Relaxed structures: PtSSe on PtS2

In the stack, the two sheets are strained by up to about 3% to share a cell.

The stack (Pt14S21Se7), relaxed in r2SCAN+rVV10:
42
Lattice="9.4359 0 0 4.718 8.1717 0 0 0 22.4633" pbc="T T F"
S 4.044 0.777 7.02
S 10.109 1.945 7.02
S 6.741 3.114 7.02
S 3.369 4.28 7.02
S 9.436 5.449 7.02
S 6.066 6.616 7.021
S 12.133 7.782 7.021
Pt 6.065 1.167 8.245
Pt 2.696 2.335 8.245
Pt 8.762 3.504 8.246
Pt 5.392 4.669 8.246
Pt 11.457 5.836 8.246
Pt 8.089 7.003 8.247
Pt 0 0 8.25
S 2.025 0.386 9.473
S 8.09 1.564 9.469
S 4.714 2.722 9.46
S 10.783 3.889 9.475
S 7.412 5.061 9.473
S 4.041 6.225 9.474
S 10.116 7.392 9.469
Se 7.722 0.554 12.864
Se 1.656 1.732 12.862
Se 5.031 2.896 12.873
Se 8.402 4.06 12.861
Se 11.767 5.229 12.861
Se 5.705 6.396 12.86
Se 9.067 7.564 12.866
Pt 0.311 0.169 14.24
Pt 3.679 1.338 14.242
Pt 7.051 2.505 14.243
Pt 10.42 3.673 14.241
Pt 4.354 4.84 14.241
Pt 7.724 6.006 14.24
Pt 11.094 7.174 14.242
S 5.702 0.947 15.484
S 9.074 2.116 15.485
S 3.006 3.284 15.484
S 6.376 4.45 15.484
S 9.744 5.617 15.485
S 13.116 6.787 15.482
S 7.049 7.952 15.484
